Relaxed structures: I-42d CdSiAs2(101) on P63mc InN(11-20)

2 cells of CdSiAs2(101) on 2 of InN(11-20), with [010] along [0001]; the film is strained by −1.2% and −3.0% in the plane and +1.9% along its normal. The learned potential PET-MAD placed the film on the substrate, for up to three pairs of terminations. DFT then relaxed up to 6 Å on each side of the interface, with the rest of the substrate held and the rest of the film rigid, and the same atoms of each slab alone.

The interface (40 As, 20 Cd, 52 In, 52 N and 20 Si atoms), relaxed in r2SCAN+rVV10:
184
Lattice="5.723 0 0 0 12.2644 0 0 0 64" pbc="T T F"
N 0.712 1.997 7.518
N 3.573 4.13 7.521
N 0.712 8.13 7.518
N 3.573 10.263 7.521
In 2.737 2.245 7.768
In 5.599 3.882 7.771
In 2.737 8.377 7.768
In 5.599 10.014 7.771
In 0.01 0.993 9.271
N 3.57 1.031 9.316
N 0.709 5.1 9.316
In 2.872 5.137 9.273
In 0.01 7.125 9.271
N 3.57 7.163 9.316
N 0.709 11.232 9.316
In 2.872 11.269 9.273
N 0.695 2.032 11.072
In 2.865 2.053 11.11
In 0.003 4.077 11.111
N 3.556 4.099 11.073
N 0.695 8.164 11.072
In 2.865 8.185 11.11
In 0.003 10.209 11.111
N 3.556 10.231 11.073
In 0.011 1.022 12.852
N 3.566 1.022 12.852
N 0.705 5.11 12.852
In 2.872 5.11 12.852
In 0.011 7.154 12.852
N 3.566 7.154 12.852
N 0.705 11.242 12.852
In 2.872 11.242 12.852
N 0.705 2.044 14.622
In 2.872 2.044 14.622
In 0.011 4.088 14.622
N 3.566 4.088 14.622
N 0.705 8.176 14.622
In 2.872 8.176 14.622
In 0.011 10.22 14.622
N 3.566 10.22 14.622
In 0.011 1.022 16.392
N 3.566 1.022 16.392
N 0.705 5.11 16.392
In 2.872 5.11 16.392
In 0.011 7.154 16.392
N 3.566 7.154 16.392
N 0.705 11.242 16.392
In 2.872 11.242 16.392
N 0.705 2.044 18.162
In 2.872 2.044 18.162
In 0.011 4.088 18.162
N 3.566 4.088 18.162
N 0.705 8.176 18.162
In 2.872 8.176 18.162
In 0.011 10.22 18.162
N 3.566 10.22 18.162
In 0.011 1.022 19.933
N 3.566 1.022 19.933
N 0.705 5.11 19.933
In 2.872 5.11 19.933
In 0.011 7.154 19.933
N 3.566 7.154 19.933
N 0.705 11.242 19.933
In 2.872 11.242 19.933
N 0.705 2.044 21.703
In 2.872 2.044 21.703
In 0.011 4.088 21.703
N 3.566 4.088 21.703
N 0.705 8.176 21.703
In 2.872 8.176 21.703
In 0.011 10.22 21.703
N 3.566 10.22 21.703
In 0.011 1.022 23.473
N 3.566 1.022 23.473
N 0.705 5.11 23.473
In 2.872 5.11 23.473
In 0.011 7.154 23.473
N 3.566 7.154 23.473
N 0.705 11.242 23.473
In 2.872 11.242 23.473
In 2.86 2.046 25.229
N 3.55 4.082 25.239
In 5.711 4.088 25.228
N 0.722 8.166 25.231
In 0.021 10.199 25.21
N 3.585 10.197 25.2
N 0.692 2.047 25.254
In 2.892 8.15 25.294
N 3.541 0.981 27.002
In 5.706 1.01 26.995
N 0.703 5.1 26.994
In 2.86 5.142 27.008
In 0.03 7.153 27.032
In 2.905 11.175 26.99
N 0.747 11.278 26.98
N 3.592 7.143 27.08
In 0.098 9.949 28.522
N 3.703 10.046 28.588
In 2.812 2.048 28.701
N 3.519 4.039 28.693
N 0.641 2.121 28.81
In 5.664 4.23 28.76
N 0.815 8.062 28.765
In 2.908 8.062 28.996
As 5.179 1.473 30.198
Cd 4.016 11.377 30.292
Cd 3.456 4.112 30.94
As 5.439 5.795 31.193
Si 3.682 7.463 31.518
As 1.84 11.461 31.677
Si 0.713 1.167 32.148
As 4.898 9.408 32.25
As 1.923 3.112 32.679
Si 0.825 5.118 33.165
Si 3.521 11.045 33.286
As 2.384 6.848 33.468
As 4.889 0.641 33.78
Cd 0.689 8.736 34.357
Cd 3.67 2.766 34.609
As 5.326 4.675 35.15
As 2.333 10.62 35.245
Cd 0.74 0.364 35.815
Cd 3.602 6.496 35.815
As 2.204 2.34 36.713
As 5.066 8.472 36.713
Si 0.761 4.122 37.144
Si 3.623 10.254 37.144
As 1.985 5.999 37.813
As 4.847 12.132 37.813
Si 3.622 1.744 38.483
Si 0.76 7.876 38.483
As 5.064 3.526 38.912
As 2.203 9.659 38.912
Cd 3.602 5.502 39.812
Cd 0.74 11.634 39.812
As 2.434 1.253 40.457
As 5.295 7.385 40.457
Cd 0.74 3.136 41.102
Cd 3.602 9.268 41.102
As 2.204 5.112 42
As 5.066 11.244 42
Si 3.623 0.762 42.431
Si 0.761 6.894 42.431
As 4.847 2.639 43.1
As 1.985 8.771 43.1
Si 3.622 4.516 43.77
Si 0.76 10.648 43.77
As 2.203 0.166 44.199
As 5.064 6.298 44.199
Cd 0.74 2.141 45.099
Cd 3.602 8.274 45.099
As 2.434 4.024 45.744
As 5.295 10.156 45.744
Cd 0.74 5.907 46.389
Cd 3.602 12.04 46.389
As 5.066 1.751 47.287
As 2.204 7.884 47.287
Si 3.623 3.534 47.718
Si 0.761 9.666 47.718
As 4.847 5.411 48.388
As 1.985 11.543 48.388
Si 0.76 1.155 49.057
Si 3.622 7.287 49.057
As 2.203 2.938 49.486
As 5.064 9.07 49.486
Cd 0.74 4.913 50.386
Cd 3.602 11.045 50.386
As 5.278 0.687 51.008
As 2.444 6.796 51.048
Cd 0.779 8.717 51.634
Cd 3.496 2.456 51.758
As 5.004 4.497 52.505
As 2.188 10.71 52.555
Si 0.708 0.232 52.998
Si 3.659 6.355 53.047
As 4.881 8.266 53.641
Si 1.072 3.991 53.814
As 2.046 1.941 53.951
Si 3.605 10.151 54.373
As 4.804 12.178 54.705
As 2.443 5.509 54.895
Cd 1.202 7.792 55.222
Cd 0.889 11.011 56.015
As 2.804 9.479 56.482

The strained slab of I-42d CdSiAs2(101) alone (40 As, 20 Cd and 20 Si atoms), relaxed in r2SCAN+rVV10:
80
Lattice="5.723 0 0 0 12.2644 0 0 0 40.32" pbc="T T F"
As 5.678 1.927 6.77
Cd 3.767 0.383 7.235
Cd 4.084 3.614 8.025
As 5.315 5.906 8.386
As 1.94 11.51 8.555
Si 0.746 1.278 8.893
As 4.917 9.475 9.316
Si 3.964 7.411 9.505
As 2.035 3.157 9.59
Si 0.802 5.039 10.226
Si 3.575 11.195 10.258
As 5.045 0.722 10.703
As 2.129 6.91 10.745
Cd 0.639 8.957 11.505
Cd 3.628 2.705 11.618
As 5.304 4.622 12.21
As 2.415 10.731 12.246
Cd 0.74 0.376 12.874
Cd 3.601 6.508 12.874
As 2.203 2.352 13.772
As 5.065 8.484 13.772
Si 0.76 4.135 14.203
Si 3.622 10.267 14.203
As 1.985 6.012 14.872
As 4.846 12.144 14.872
Si 3.621 1.756 15.542
Si 0.76 7.888 15.542
As 5.064 3.539 15.971
As 2.202 9.671 15.971
Cd 3.601 5.514 16.871
Cd 0.74 11.646 16.871
As 2.433 1.265 17.516
As 5.295 7.397 17.516
Cd 0.74 3.148 18.161
Cd 3.601 9.28 18.161
As 2.203 5.124 19.059
As 5.065 11.256 19.059
Si 3.622 0.774 19.49
Si 0.76 6.906 19.49
As 4.846 2.651 20.16
As 1.985 8.784 20.16
Si 3.621 4.528 20.829
Si 0.76 10.66 20.829
As 2.202 0.178 21.258
As 5.064 6.311 21.258
Cd 0.74 2.154 22.158
Cd 3.601 8.286 22.158
As 2.433 4.037 22.803
As 5.295 10.169 22.803
Cd 0.74 5.92 23.448
Cd 3.601 12.052 23.448
As 5.065 1.764 24.346
As 2.203 7.896 24.346
Si 3.622 3.546 24.777
Si 0.76 9.678 24.777
As 4.846 5.423 25.447
As 1.985 11.556 25.447
Si 0.76 1.168 26.116
Si 3.621 7.3 26.116
As 2.202 2.95 26.545
As 5.064 9.082 26.545
Cd 0.74 4.926 27.445
Cd 3.601 11.058 27.445
As 5.278 0.699 28.067
As 2.443 6.809 28.107
Cd 0.778 8.729 28.693
Cd 3.496 2.469 28.817
As 5.003 4.509 29.564
As 2.187 10.722 29.614
Si 0.707 0.245 30.057
Si 3.658 6.367 30.106
As 4.88 8.278 30.7
Si 1.071 4.004 30.873
As 2.046 1.954 31.01
Si 3.605 10.163 31.433
As 4.804 12.19 31.765
As 2.443 5.521 31.954
Cd 1.202 7.804 32.281
Cd 0.888 11.023 33.074
As 2.803 9.492 33.541
